Relaxed point defects in LiP (P21/c)

Each is one defect in a periodic cell, named by the atoms that it adds and removes. Nearby atoms may have rearranged, and its site needn't be the most stable one. Unless it was free, the lattice is the bulk crystal's, which may come from another functional.

One interstitial H atom (HLi32P32, charge +1), loosely relaxed in r2SCAN:
65
Lattice="-4.8244 0 9.0293 6.3787 0 9.0606 -5.6015 9.896 -0.0156" pbc="T T T"
Li -4.484 8.223 0.246
Li -2.112 4.384 1.494
P -2.793 6.885 1.848
P -5.234 9.344 2.65
Li -0.477 1.814 3.04
P -3.556 3.25 3.48
P -3.549 8.202 3.48
Li -3.562 5.752 4.245
Li 2.049 0.759 4.313
Li -6.889 9.088 4.764
Li -1.465 4.112 4.919
P -1.289 6.652 5.522
P -1.27 1.663 5.562
Li -4.44 3.034 6.046
Li 1.163 3.023 6.1
Li -4.434 8 6.056
P 0.403 5.5 6.336
P 0.407 0.534 6.408
P -5.17 5.488 6.404
P -2.024 3.017 7.161
P -7.629 7.963 7.17
P -2.03 7.97 7.165
Li -2.775 5.541 7.446
Li -2.8 0.557 7.495
Li 2.82 0.575 7.498
P -5.953 4.157 8.017
P -0.349 4.186 7.981
P -5.968 9.121 8.024
P -0.352 9.116 8.005
Li -0.335 1.685 8.784
Li 5.24 1.678 8.812
Li -5.972 6.632 8.769
Li -0.353 6.642 8.792
Li -3.632 3.2 9.085
Li 1.899 3.26 9.282
Li -3.694 8.23 9.255
P -3.721 0.804 10.085
P 1.923 0.776 10.068
P -3.708 5.715 10.093
P 1.918 5.727 10.07
Li -1.205 4.359 10.577
Li -1.256 9.317 10.581
Li -6.874 9.35 10.58
P 3.586 1.93 10.914
P -2.027 1.962 10.892
P -2.015 6.842 10.917
P -4.388 4.275 11.628
P 1.157 4.409 11.703
P -4.442 9.363 11.682
Li -5.254 6.975 11.922
Li 0.394 1.908 12.021
Li 0.408 6.85 12.03
P -2.783 8.185 12.523
P -2.698 3.215 12.584
H -4.661 5.132 12.788
Li 2.834 0.782 13.325
Li -2.576 5.78 13.379
Li -6.103 9.122 13.8
Li -0.421 4.164 13.85
P -0.493 1.703 14.592
P -0.447 6.654 14.616
Li -3.652 8.002 15.104
P 1.185 0.55 15.428
P -1.252 3.025 16.223
Li -2.02 5.519 16.539

One interstitial H atom (HLi32P32, charge -1), loosely relaxed in r2SCAN:
65
Lattice="-4.8244 0 9.0293 6.3787 0 9.0606 -5.6015 9.896 -0.0156" pbc="T T T"
Li -4.478 8.182 0.261
Li -2.06 4.329 1.546
P -2.878 6.768 1.906
P -5.262 9.326 2.587
Li -0.377 1.91 2.962
P -3.597 3.23 3.494
P -3.613 8.189 3.486
Li 2.063 0.857 4.2
Li -3.599 5.72 4.277
Li -1.315 4.185 4.722
Li -6.804 9.169 4.852
P -1.245 1.785 5.441
P -1.289 6.652 5.542
Li 1.187 3.063 5.898
Li -4.438 3.033 6.05
P 0.532 0.726 6.109
Li -4.551 8.11 6.224
P -5.198 5.491 6.387
P 0.388 5.499 6.376
P -2.046 3.011 7.143
P -7.645 7.965 7.2
P -2.047 7.991 7.163
Li 2.687 0.604 7.423
Li -2.709 0.564 7.45
Li -2.786 5.51 7.47
P -5.977 4.128 7.981
P -0.371 4.154 7.991
P -0.359 9.118 8.006
P -5.998 8.926 8.325
Li -0.194 1.526 8.477
Li 5.219 1.663 8.797
Li -5.915 6.492 8.814
Li -0.355 6.623 8.778
Li -3.713 3.259 9.242
Li 1.861 3.234 9.294
Li -3.637 8.184 9.255
H -6.399 8.138 9.519
P -3.706 0.78 10.028
P -3.686 5.732 10.029
P 1.907 0.75 10.062
P 1.836 5.668 10.118
Li -1.28 4.375 10.543
Li -1.277 9.323 10.593
Li -6.961 9.407 10.761
P 3.568 1.919 10.923
P -2.031 1.954 10.852
P -2.024 6.887 10.899
P -4.465 4.423 11.648
P 1.062 4.318 11.735
P -4.468 9.347 11.692
Li 0.346 1.868 12.007
Li 0.358 6.82 12.019
Li -5.236 6.855 11.992
P -2.786 3.298 12.473
P -2.79 8.198 12.54
Li 2.867 0.788 13.322
Li -2.779 5.748 13.305
Li -0.529 4.15 13.828
Li -6.15 9.112 13.832
P -0.486 1.683 14.582
P -0.482 6.658 14.622
Li -3.659 7.992 15.132
P 1.194 0.553 15.429
P -1.287 3.011 16.197
Li -2.051 5.54 16.546

One interstitial H atom (HLi32P32, atomic moments summing to 0.5 μB), loosely relaxed in r2SCAN:
65
Lattice="-4.8244 0 9.0293 6.3787 0 9.0606 -5.6015 9.896 -0.0156" pbc="T T T"
Li -4.495 8.188 0.25
Li -2.046 4.338 1.538
P -2.825 6.81 1.893
P -5.246 9.328 2.609
Li -0.39 1.881 2.961
P -3.578 3.231 3.483
P -3.588 8.184 3.49
Li 2.092 0.833 4.189
Li -3.588 5.721 4.286
Li -1.326 4.176 4.75
Li -6.869 9.115 4.788
P -1.311 1.705 5.523
P -1.291 6.644 5.541
Li -4.459 3.032 6.049
Li 1.228 3.117 5.988
P 0.482 0.731 6.149
Li -4.519 8.06 6.161
P -5.208 5.491 6.378
P 0.388 5.501 6.377
P -2.051 3.042 7.153
P -7.68 7.95 7.165
P -2.057 7.976 7.163
Li -2.783 0.555 7.495
Li 2.747 0.582 7.482
Li -2.81 5.526 7.477
P -5.974 4.132 7.98
P -0.365 4.158 7.997
P -0.379 9.115 8.007
P -6.024 8.967 8.187
Li -0.257 1.6 8.598
Li 5.227 1.664 8.8
Li -5.917 6.506 8.78
Li -0.36 6.626 8.774
Li 1.885 3.242 9.301
Li -3.726 3.262 9.267
Li -3.648 8.172 9.271
H -6.321 8.238 9.455
P -3.707 0.773 10.04
P 1.905 0.754 10.06
P -3.691 5.712 10.051
P 1.885 5.69 10.089
Li -1.262 4.375 10.549
Li -1.27 9.32 10.588
Li -6.957 9.403 10.771
P -2.029 1.949 10.854
P 3.574 1.918 10.914
P -2.023 6.871 10.898
P -4.465 4.398 11.675
P 1.111 4.363 11.711
P -4.469 9.344 11.682
Li 0.368 1.89 11.991
Li -5.221 6.844 12.003
Li 0.368 6.826 12.009
P -2.777 3.273 12.491
P -2.792 8.193 12.524
Li 2.82 0.776 13.305
Li -2.768 5.744 13.3
Li -0.517 4.152 13.805
Li -6.135 9.101 13.827
P -0.499 1.687 14.579
P -0.493 6.648 14.603
Li -3.68 7.996 15.11
P 1.172 0.545 15.427
P -1.276 3.005 16.205
Li -2.046 5.523 16.543
